Relaxed surfaces of CsTlO2 (R-3m)

Miller indices refer to the conventional cell with roughly a = 3.5 Å, c = 20.0 Å. A slab's termination, or an adsorbate's site, needn't be the most stable one. Unless it was free, the lattice is the bulk crystal's, which may come from another functional.

A (10-14) slab (12 Cs, 24 O and 12 Tl atoms), relaxed in r2SCAN+rVV10:
48
Lattice="3.5482 0 0 0 15.5969 0 0 0 29.9753" pbc="T T F"
Cs 1.485 2.877 7.92
Cs 2.073 10.677 7.921
O 3.063 5.443 8.223
O 0.495 13.242 8.223
O 3.361 0.621 8.637
Tl 1.616 6.873 8.572
O 0.197 8.42 8.636
Tl 1.942 14.671 8.572
Cs 3.471 4.495 10.943
O 1.7 7.024 10.869
Cs 0.086 12.294 10.943
O 1.859 14.822 10.869
Tl 3.529 0.729 11.08
Tl 0.029 8.528 11.08
O 1.68 2.196 11.247
O 1.878 9.995 11.247
O 3.517 0.826 13.413
O 0.042 8.625 13.412
Cs 1.763 6.173 13.638
Cs 1.795 13.972 13.638
Tl 1.728 2.303 13.667
Tl 1.831 10.102 13.668
O 3.497 3.787 13.913
O 0.061 11.586 13.913
O 1.723 2.387 16.024
O 1.836 10.185 16.024
Cs 3.537 0.001 16.299
Tl 3.502 3.871 16.269
Cs 0.021 7.799 16.299
Tl 0.057 11.669 16.27
O 1.742 5.347 16.525
O 1.816 13.146 16.524
O 3.455 3.977 18.69
O 0.104 11.776 18.69
Tl 1.755 5.445 18.858
Tl 1.803 13.244 18.857
Cs 1.698 1.679 18.994
Cs 1.861 9.477 18.994
O 0.084 6.948 19.068
O 3.474 14.747 19.068
O 1.587 5.553 21.301
O 1.971 13.351 21.301
Tl 0.168 7.099 21.365
Tl 3.39 14.898 21.365
O 1.289 0.73 21.714
O 2.27 8.529 21.714
Cs 3.259 3.296 22.017
Cs 0.299 11.095 22.017

A (11-23) slab (14 Cs, 28 O and 14 Tl atoms), relaxed in r2SCAN+rVV10:
56
Lattice="6.9445 0 0 1.8129 12.1569 0 0 0 28.3773" pbc="T T F"
Cs 2.688 11.959 7.595
O 5.236 0.505 8.612
O 3.542 9.516 8.781
Cs 6.73 3.449 8.946
O 2.57 3.445 8.969
Tl 3.676 1.704 9.184
Tl 4.133 7.616 9.308
Cs 7.636 9.096 9.307
O 4.942 5.735 9.382
O 2.019 0.448 10.22
O 2.473 6.877 10.609
Tl 3.325 4.663 10.759
Tl 4.268 10.616 10.879
O 5.193 8.668 11.105
O 4.349 2.566 11.175
Cs 6.18 0.191 11.349
Cs 6.878 6.148 11.507
O 1.746 3.765 12.153
O 2.604 9.893 12.196
Tl 2.653 1.7 12.48
Tl 3.334 7.738 12.575
O 4.165 5.614 12.762
O 5.167 11.691 12.753
Cs 6.109 3.232 13.302
Cs 6.935 9.33 13.32
O 0.942 0.87 13.859
O 1.693 6.928 13.926
Tl 2.566 4.795 14.189
Tl 3.472 10.874 14.189
O 3.438 2.662 14.452
O 4.19 8.721 14.519
Cs 5.142 0.261 15.057
Cs 5.967 6.359 15.076
O 0.967 3.977 15.616
O 1.777 10.057 15.624
Tl 1.797 1.853 15.802
Tl 2.479 7.891 15.897
O 3.386 5.826 16.224
O 4.341 11.854 16.181
Cs 5.199 3.443 16.871
Cs 5.896 9.4 17.028
O 7.727 7.024 17.203
O 6.883 0.923 17.273
Tl 2.677 11.132 17.498
Tl 1.807 4.928 17.618
O 2.659 2.713 17.768
O 3.112 9.143 18.157
O 7.134 3.856 18.995
Cs 4.44 0.495 19.07
Tl 0.998 1.975 19.069
Tl 1.456 7.887 19.194
O 2.561 6.146 19.409
Cs 5.346 6.142 19.432
O 1.59 0.075 19.596
O 6.84 9.085 19.766
Cs 4.256 9.788 20.783

A (10-11) slab (10 Cs, 20 O and 10 Tl atoms), relaxed in r2SCAN+rVV10 with the first 18 atoms held:
40
Lattice="6.9445 0 0 1.8129 6.8609 0 0 0 31.5643" pbc="T T F"
Tl 4.379 0.678 12.745
Tl 5.285 4.108 12.745
O 6.093 2.06 13.58
O 7 5.49 13.58
Cs 1.813 3.191 14.264
Cs 2.719 6.621 14.264
O 3.571 0.891 14.947
O 4.477 4.322 14.947
Tl 5.285 2.273 15.782
Tl 6.192 5.704 15.782
O 6.093 0.225 16.617
O 7 3.655 16.617
Cs 1.813 1.356 17.301
Cs 2.719 4.786 17.301
O 4.477 2.487 17.984
O 5.384 5.917 17.984
Tl 5.285 0.438 18.819
Tl 6.192 3.869 18.819
Cs 1.208 0.294 7.282
O 3.001 1.552 8.825
O 3.93 5.062 8.824
Tl 4.411 2.694 9.773
Tl 5.395 6.085 9.833
O 5.21 0.366 10.49
O 6.056 3.788 10.492
Cs 1.81 4.92 10.867
Cs 0.884 1.522 10.994
O 3.615 2.729 11.939
O 4.53 6.164 11.951
O 6.956 1.818 19.625
O 7.853 5.244 19.613
Cs 2.742 3.025 20.571
Cs 3.629 6.488 20.698
O 4.514 0.759 21.073
O 5.361 4.181 21.074
Tl 6.988 5.323 21.731
Tl 6.159 1.853 21.792
O 7.569 2.995 22.739
O 8.453 6.346 22.74
Cs 2.418 4.253 24.282

A (11-26) slab (7 Cs, 14 O and 7 Tl atoms), relaxed in r2SCAN+rVV10:
28
Lattice="6.1457 0 0 2.0486 7.5246 0 0 0 26.8625" pbc="T T F"
Cs 5.327 3.814 7.624
O 4.095 6.193 8.506
O 4.692 1.462 8.789
Tl 6.003 7.091 9.045
O 7.156 5.306 9.692
Cs 2.073 2.554 9.827
Tl 3.111 6.039 10.409
O 5.106 7.157 11.109
O 4.066 4.286 11.417
Cs 5.16 1.706 11.73
Tl 6.149 5.362 11.915
O 2.076 6.433 12.313
O 1.034 3.621 12.797
Cs 2.049 0.832 13.431
Tl 3.073 4.594 13.431
O 5.111 5.568 14.066
O 4.07 2.756 14.549
Tl 6.143 3.827 14.948
Cs 7.131 7.482 15.133
O 2.08 4.903 15.445
O 1.04 2.031 15.753
Tl 3.035 3.15 16.454
Cs 4.073 6.634 17.036
O 5.135 3.882 17.17
Tl 6.289 2.098 17.818
O 5.551 0.202 18.074
O 2.051 2.996 18.356
Cs 6.964 5.375 19.239

A (0001) slab (4 Cs, 8 O and 4 Tl atoms), relaxed in r2SCAN+rVV10:
16
Lattice="3.5482 0 0 0 6.1457 0 0 0 29.651" pbc="T T F"
Cs 0 0.078 8.49
O 1.774 5.154 10.331
O 0 2.024 10.405
Tl 0 4.069 11.445
Tl 1.774 1.052 11.559
O 1.774 3.099 12.647
O 0 6.124 12.641
Cs 1.774 5.117 14.8
Cs 0 2.053 14.85
O 1.774 1.046 17.01
O 0 4.071 17.004
Tl 0 6.118 18.092
Tl 1.774 3.101 18.206
O 1.774 5.146 19.246
O 0 2.016 19.32
Cs 1.774 0.946 21.161

A (10-14) slab (16 Cs, 32 O and 16 Tl atoms), relaxed in r2SCAN+rVV10 with the first 16 atoms held:
64
Lattice="3.5482 0 0 0 15.5969 0 0 0 35.2044" pbc="T T F"
O 1.774 2.373 16.034
O 1.774 10.171 16.034
Cs 0 0 16.295
Tl 0 3.899 16.295
Cs 0 7.798 16.295
Tl 0 11.698 16.295
O 1.774 5.426 16.556
O 1.774 13.224 16.556
O 0 3.987 18.648
O 0 11.785 18.648
Cs 1.774 1.614 18.91
Tl 1.774 5.514 18.91
Cs 1.774 9.413 18.91
Tl 1.774 13.312 18.91
O 0 7.04 19.171
O 0 14.839 19.171
Cs 1.482 2.893 7.94
Cs 2.066 10.693 7.941
O 3.055 5.46 8.252
O 0.493 13.259 8.252
Tl 1.609 6.892 8.603
Tl 1.939 14.69 8.603
O 3.356 0.642 8.669
O 0.192 8.441 8.668
O 1.707 7.047 10.894
O 1.842 14.845 10.895
Cs 3.485 4.508 10.967
Cs 0.063 12.307 10.967
Tl 3.532 0.748 11.11
Tl 0.017 8.547 11.11
O 1.697 2.218 11.287
O 1.851 10.017 11.287
O 3.52 0.838 13.434
O 0.029 8.637 13.434
Tl 1.751 2.315 13.702
Cs 1.773 6.183 13.652
Tl 1.797 10.114 13.702
Cs 1.775 13.981 13.652
O 3.537 3.811 13.955
O 0.011 11.61 13.955
O 1.763 5.602 21.249
O 1.785 13.4 21.249
Tl 3.525 7.098 21.502
Tl 0.023 14.896 21.502
Cs 3.547 3.231 21.552
Cs 0.001 11.029 21.552
O 1.802 0.776 21.77
O 1.746 8.574 21.77
O 3.471 7.195 23.918
O 0.077 14.993 23.917
Tl 1.791 0.866 24.094
Tl 1.757 8.664 24.095
Cs 1.711 4.904 24.237
Cs 1.838 12.703 24.238
O 3.48 2.367 24.31
O 0.067 10.165 24.31
O 1.966 0.972 26.536
O 1.582 8.77 26.537
Tl 3.383 2.521 26.601
Tl 0.165 10.319 26.601
O 1.281 3.952 26.952
O 2.268 11.751 26.952
Cs 3.256 6.518 27.264
Cs 0.292 14.318 27.264
